Relaxed point defects in MgSiAs2 (I-42d)

Each is one defect in a periodic cell, named by the atoms that it adds and removes. Nearby atoms may have rearranged, and its site needn't be the most stable one. Unless it was free, the lattice is the bulk crystal's, which may come from another functional.

One interstitial H atom (As24HMg12Si12, charge +1), relaxed in HSE06:
49
Lattice="-8.8759 2.9586 -5.3446 -2.9586 8.8759 5.3446 2.9586 8.8759 -5.3446" pbc="T T T"
Mg -5.926 8.819 -8.049
Si -2.883 11.713 -7.955
Mg -6.238 14.957 -7.805
As -7.407 7.136 -6.687
As -4.455 10.514 -6.693
As -7.44 13.014 -6.66
Si -5.843 5.925 -5.434
Si -5.91 11.794 -5.351
Mg -2.962 8.839 -5.335
Mg 2.833 8.834 -5.319
Si -0.019 11.813 -5.326
Mg -2.969 14.775 -5.315
Si -5.939 17.723 -5.346
As -7.027 4.297 -4.095
As 1.211 7.332 -3.983
As -4.654 7.355 -4.001
As -7.18 10.314 -4.034
As -1.273 10.327 -4.002
As -4.656 13.276 -4.022
As -7.187 16.216 -4.041
H -7.322 5.37 -3.033
Mg -2.957 5.864 -2.686
Si -5.934 8.841 -2.698
Si -0.046 8.824 -2.677
Mg -8.896 11.781 -2.721
Mg -2.97 11.805 -2.674
Si -5.915 14.753 -2.704
Si -0.039 14.813 -2.656
Mg -2.974 17.716 -2.635
As -4.457 10.098 -1.358
As -7.392 13.471 -1.393
As -1.505 1.69 -1.321
As -4.444 4.201 -1.311
As -7.403 7.59 -1.333
As -1.519 7.576 -1.339
As -10.374 10.149 -1.3
As -1.49 13.506 -1.34
As -4.463 16.009 -1.33
Mg 0.003 5.904 -0.037
Si -2.992 8.843 -0.013
Mg -5.914 11.797 -0.019
Mg -0.049 11.786 0.007
Si -2.985 14.742 -0.009
As -1.752 4.495 1.298
As -4.255 7.395 1.348
As -7.592 10.298 1.322
As -1.727 10.307 1.331
As -4.23 13.259 1.332
Si -2.971 11.786 2.664

One interstitial H atom (As24HMg12Si12, atomic moments summing to 0.4 μB), relaxed in HSE06:
49
Lattice="-8.8759 2.9586 -5.3446 -2.9586 8.8759 5.3446 2.9586 8.8759 -5.3446" pbc="T T T"
Mg -5.931 8.83 -8.028
Si -2.9 11.736 -8.004
Mg -5.951 14.793 -7.976
As -7.425 7.147 -6.679
As -4.457 10.543 -6.699
As -7.429 13.071 -6.711
Si -5.926 5.905 -5.365
Si -5.928 11.838 -5.386
Si 0.01 11.796 -5.351
Si -5.965 17.758 -5.372
Mg -2.985 8.848 -5.346
Mg 2.897 8.855 -5.302
As -7.194 10.359 -4.053
As -7.123 4.391 -3.976
As 1.225 7.349 -3.995
As -4.687 7.38 -3.999
As -1.271 10.324 -4.027
As -4.673 13.311 -4.046
As -7.193 16.242 -4.038
Mg -2.971 5.89 -2.693
Si -0.036 8.841 -2.684
Si -5.943 8.901 -2.705
Mg -8.903 11.818 -2.689
Mg -2.969 11.833 -2.724
Si -5.924 14.771 -2.698
Si -0.042 14.788 -2.708
Mg -2.953 17.687 -2.699
H -7.186 4.907 -2.149
As -7.451 7.676 -1.389
As -4.441 10.14 -1.373
As -7.415 13.513 -1.356
As -1.5 13.514 -1.359
As -1.486 1.655 -1.346
As -4.409 4.167 -1.342
As -1.513 7.59 -1.347
As -10.413 10.156 -1.338
As -4.458 16.033 -1.336
Mg -6.031 5.856 -0.184
Mg -0.024 5.9 -0.008
Si -3.004 8.846 -0.026
Mg -5.929 11.815 -0.026
Mg -0.03 11.809 -0.026
Si -2.983 14.757 -0.017
As -4.287 7.321 1.242
As -1.711 4.418 1.336
As -7.601 10.298 1.309
As -1.725 10.32 1.308
As -4.234 13.276 1.33
Si -2.97 11.792 2.657

One interstitial H atom (As24HMg12Si12, charge -1), relaxed in HSE06:
49
Lattice="-8.8759 2.9586 -5.3446 -2.9586 8.8759 5.3446 2.9586 8.8759 -5.3446" pbc="T T T"
Mg -5.988 8.839 -8.061
Si -2.958 11.822 -8.017
As -4.453 10.568 -6.695
As -7.432 13.174 -6.659
As -7.42 7.143 -6.648
Mg -2.896 8.816 -5.482
Si -5.927 11.874 -5.389
Mg -8.851 2.969 -5.33
Si -5.904 5.925 -5.336
As -1.297 10.384 -4.075
As -7.159 4.448 -3.994
As -4.65 7.454 -4.045
As -7.186 10.393 -4.041
As -4.704 13.377 -4.047
As -7.151 16.295 -4.003
As 1.297 7.529 -3.916
Mg -3.023 11.85 -2.806
Mg -8.885 5.946 -2.695
Mg -2.951 5.971 -2.725
Si -5.926 8.911 -2.701
Si -0.034 8.982 -2.684
Mg -8.881 11.876 -2.697
Si -5.861 14.877 -2.618
Mg -3.046 17.646 -2.596
As -1.449 13.496 -1.581
As -4.418 4.239 -1.374
As -7.389 7.637 -1.353
As -1.498 7.683 -1.37
As -10.348 10.15 -1.357
As -4.453 10.195 -1.364
As -7.394 13.565 -1.356
As -1.51 1.635 -1.331
As -4.318 15.88 -1.18
Mg 0.017 5.977 -0.083
Si -2.95 2.97 -0.036
Mg -5.898 5.93 -0.007
Si -8.868 8.895 -0.006
Si -2.974 8.935 -0.028
Mg -5.92 11.883 0.005
Mg -0.054 11.973 -0.006
Si -2.493 14.487 0.31
As -1.651 4.473 1.246
H -1.415 13.689 1.169
As -4.212 7.447 1.311
As -7.588 10.36 1.34
As -1.702 10.4 1.314
As -4.207 13.304 1.388
Si -2.919 5.939 2.582
Si -2.999 11.795 2.708
